Relaxed structures from a DFT study of cyclo[C(CHCH)CCHCHCH] adsorbed on Ir(211)

They can include metastable forms and reference structures, such as a clean host or a free molecule. Learned potentials proposed many of the starting structures, and made any amorphous part.

A slab (C7H5Ir72), relaxed in rev-vdW-DF2 with the first 36 atoms held:
84
Lattice="10.5678 0 0 -2.1136 10.3543 0 0 0 25" pbc="T T F"
Ir 9.511 0.863 6
Ir 7.397 2.589 6
Ir 5.284 4.314 6
Ir 3.17 6.04 6
Ir 1.057 7.766 6
Ir -1.057 9.492 6
Ir 3.523 0 6.788
Ir 1.409 1.726 6.788
Ir -0.705 3.451 6.788
Ir 7.75 5.177 6.788
Ir 5.636 6.903 6.788
Ir 3.523 8.629 6.788
Ir 5.988 0.863 7.575
Ir 3.875 2.589 7.575
Ir 1.761 4.314 7.575
Ir -0.352 6.04 7.575
Ir 8.102 7.766 7.575
Ir 5.988 9.492 7.575
Ir 0 0 8.363
Ir 8.454 1.726 8.363
Ir 6.341 3.451 8.363
Ir 4.227 5.177 8.363
Ir 2.114 6.903 8.363
Ir 0 8.629 8.363
Ir 2.466 0.863 9.151
Ir 0.352 2.589 9.151
Ir 8.806 4.314 9.151
Ir 6.693 6.04 9.151
Ir 4.579 7.766 9.151
Ir 2.466 9.492 9.151
Ir 7.045 0 9.938
Ir 4.932 1.726 9.938
Ir 2.818 3.451 9.938
Ir 0.705 5.177 9.938
Ir -1.409 6.903 9.938
Ir 7.045 8.629 9.938
Ir 9.487 0.851 10.705
Ir 7.394 2.597 10.691
Ir 5.277 4.306 10.705
Ir 3.154 6.019 10.738
Ir 1.049 7.746 10.72
Ir -1.065 9.472 10.719
Ir 1.384 1.692 11.476
Ir 9.844 3.421 11.458
Ir 7.729 5.158 11.459
Ir 5.614 6.879 11.455
Ir 3.502 8.612 11.48
Ir 1.395 10.339 11.477
Ir 5.997 0.885 12.237
Ir 3.861 2.577 12.245
Ir -0.34 6.036 12.246
Ir 1.762 4.323 12.268
Ir 8.114 7.759 12.252
Ir 5.994 9.491 12.251
Ir 10.544 0.032 13.143
Ir 8.434 1.736 13.126
Ir 6.328 3.439 13.13
Ir 4.233 5.168 13.15
Ir 0.002 8.608 13.116
Ir 2.136 6.885 13.162
Ir 0.338 2.602 13.792
Ir 8.774 4.271 13.771
Ir 6.642 6.037 13.791
Ir 4.634 7.759 13.792
Ir 2.408 0.843 13.896
Ir 2.501 9.523 13.863
Ir 4.883 1.686 14.501
Ir 2.78 3.386 14.503
Ir 9.029 6.738 14.504
Ir 7.078 8.628 14.521
Ir 4.896 10.312 14.49
Ir 0.603 5.081 14.565
C 1.445 8.403 15.121
C 8.502 10.071 15.219
C 0.04 8.644 15.436
C -0.604 9.992 15.531
C 1.806 7.068 15.588
H 10.107 0.497 15.806
H 2.828 6.794 15.852
C 0.646 6.468 16.237
C -0.472 7.447 16.154
H 1.8 0.18 16.448
H -1.154 7.579 17.002
H 0.753 5.827 17.118

A slab (C7H5Ir72), relaxed in rev-vdW-DF2 with the first 36 atoms held:
84
Lattice="10.5678 0 0 -2.1136 10.3543 0 0 0 25" pbc="T T F"
Ir 9.511 0.863 6
Ir 7.397 2.589 6
Ir 5.284 4.314 6
Ir 3.17 6.04 6
Ir 1.057 7.766 6
Ir -1.057 9.492 6
Ir 3.523 0 6.788
Ir 1.409 1.726 6.788
Ir -0.705 3.451 6.788
Ir 7.75 5.177 6.788
Ir 5.636 6.903 6.788
Ir 3.523 8.629 6.788
Ir 5.988 0.863 7.575
Ir 3.875 2.589 7.575
Ir 1.761 4.314 7.575
Ir -0.352 6.04 7.575
Ir 8.102 7.766 7.575
Ir 5.988 9.492 7.575
Ir 0 0 8.363
Ir 8.454 1.726 8.363
Ir 6.341 3.451 8.363
Ir 4.227 5.177 8.363
Ir 2.114 6.903 8.363
Ir 0 8.629 8.363
Ir 2.466 0.863 9.151
Ir 0.352 2.589 9.151
Ir 8.806 4.314 9.151
Ir 6.693 6.04 9.151
Ir 4.579 7.766 9.151
Ir 2.466 9.492 9.151
Ir 7.045 0 9.938
Ir 4.932 1.726 9.938
Ir 2.818 3.451 9.938
Ir 0.705 5.177 9.938
Ir -1.409 6.903 9.938
Ir 7.045 8.629 9.938
Ir 9.498 0.851 10.715
Ir 7.394 2.581 10.704
Ir 5.274 4.292 10.709
Ir 3.157 6.025 10.705
Ir 1.043 7.747 10.717
Ir -1.077 9.479 10.704
Ir 1.391 1.704 11.462
Ir 9.848 3.432 11.457
Ir 7.731 5.151 11.461
Ir 5.605 6.882 11.473
Ir 3.501 8.608 11.474
Ir 1.393 10.323 11.467
Ir 5.996 0.876 12.247
Ir 3.871 2.598 12.268
Ir 1.769 4.331 12.277
Ir -0.343 6.04 12.265
Ir 8.111 7.771 12.256
Ir 5.982 9.485 12.253
Ir 6.334 3.443 13.137
Ir 4.246 5.162 13.069
Ir -0.048 8.651 13.082
Ir 10.56 0.014 13.157
Ir 8.447 1.727 13.163
Ir 2.073 6.913 13.181
Ir 2.46 0.856 13.774
Ir 0.324 2.564 13.773
Ir 8.794 4.288 13.781
Ir 6.691 6.027 13.78
Ir 4.593 7.714 13.868
Ir 2.459 9.47 13.881
Ir 4.889 1.635 14.498
Ir 9.098 6.814 14.5
Ir 7.02 8.559 14.504
Ir 4.907 10.314 14.502
Ir 2.827 3.399 14.572
Ir 0.64 5.135 14.588
C 2.177 7.844 15.087
C 3.382 7.262 15.723
H 1.239 7.84 15.666
C 2.159 4.974 15.924
C 3.275 5.907 16.198
H 3.952 7.914 16.405
C 2.458 3.759 16.686
H 1.7 3.058 17.037
C 4.171 5.263 17.106
C 3.709 3.992 17.388
H 5.1 5.704 17.464
H 4.188 3.269 18.047

A slab (C7H5Ir72), relaxed in rev-vdW-DF2 with the first 36 atoms held:
84
Lattice="10.5678 0 0 -2.1136 10.3543 0 0 0 25" pbc="T T F"
Ir 9.511 0.863 6
Ir 7.397 2.589 6
Ir 5.284 4.314 6
Ir 3.17 6.04 6
Ir 1.057 7.766 6
Ir -1.057 9.492 6
Ir 3.523 0 6.788
Ir 1.409 1.726 6.788
Ir -0.705 3.451 6.788
Ir 7.75 5.177 6.788
Ir 5.636 6.903 6.788
Ir 3.523 8.629 6.788
Ir 5.988 0.863 7.575
Ir 3.875 2.589 7.575
Ir 1.761 4.314 7.575
Ir -0.352 6.04 7.575
Ir 8.102 7.766 7.575
Ir 5.988 9.492 7.575
Ir 0 0 8.363
Ir 8.454 1.726 8.363
Ir 6.341 3.451 8.363
Ir 4.227 5.177 8.363
Ir 2.114 6.903 8.363
Ir 0 8.629 8.363
Ir 2.466 0.863 9.151
Ir 0.352 2.589 9.151
Ir 8.806 4.314 9.151
Ir 6.693 6.04 9.151
Ir 4.579 7.766 9.151
Ir 2.466 9.492 9.151
Ir 7.045 0 9.938
Ir 4.932 1.726 9.938
Ir 2.818 3.451 9.938
Ir 0.705 5.177 9.938
Ir -1.409 6.903 9.938
Ir 7.045 8.629 9.938
Ir 9.504 0.847 10.699
Ir 7.384 2.573 10.711
Ir 5.268 4.3 10.71
Ir 3.156 6.028 10.708
Ir 1.042 7.756 10.712
Ir -1.068 9.475 10.72
Ir 1.396 1.705 11.469
Ir 9.831 3.441 11.493
Ir 7.722 5.144 11.496
Ir 5.627 6.876 11.479
Ir 3.501 8.611 11.458
Ir 1.388 10.332 11.466
Ir 5.996 9.509 12.249
Ir 5.988 0.859 12.252
Ir 3.876 2.583 12.259
Ir 1.767 4.315 12.25
Ir -0.358 6.023 12.253
Ir 8.093 7.75 12.254
Ir 10.566 0.002 13.139
Ir 8.482 1.697 13.065
Ir 6.335 3.444 13.11
Ir 4.206 5.203 13.071
Ir 2.106 6.907 13.136
Ir -0.004 8.626 13.156
Ir 2.436 0.837 13.781
Ir 0.371 2.581 13.782
Ir 4.562 7.773 13.774
Ir 2.445 9.479 13.785
Ir 6.669 6.076 13.891
Ir 8.775 4.29 13.994
Ir 0.696 5.111 14.499
Ir -1.398 6.908 14.501
Ir 6.981 8.622 14.504
Ir 4.874 10.264 14.497
Ir 4.943 1.624 14.648
Ir 2.805 3.475 14.579
C 6.273 3.094 15.194
C 7.705 3.249 15.614
C 5.575 4.269 15.745
H 8.299 2.409 15.977
C 7.879 4.612 16.039
C 6.554 5.318 15.96
C 3.854 2.614 16.118
C 4.235 4.027 16.203
H 6.352 6.146 16.644
H 8.642 4.933 16.749
H 3.328 2.091 16.923
H 3.77 4.729 16.902
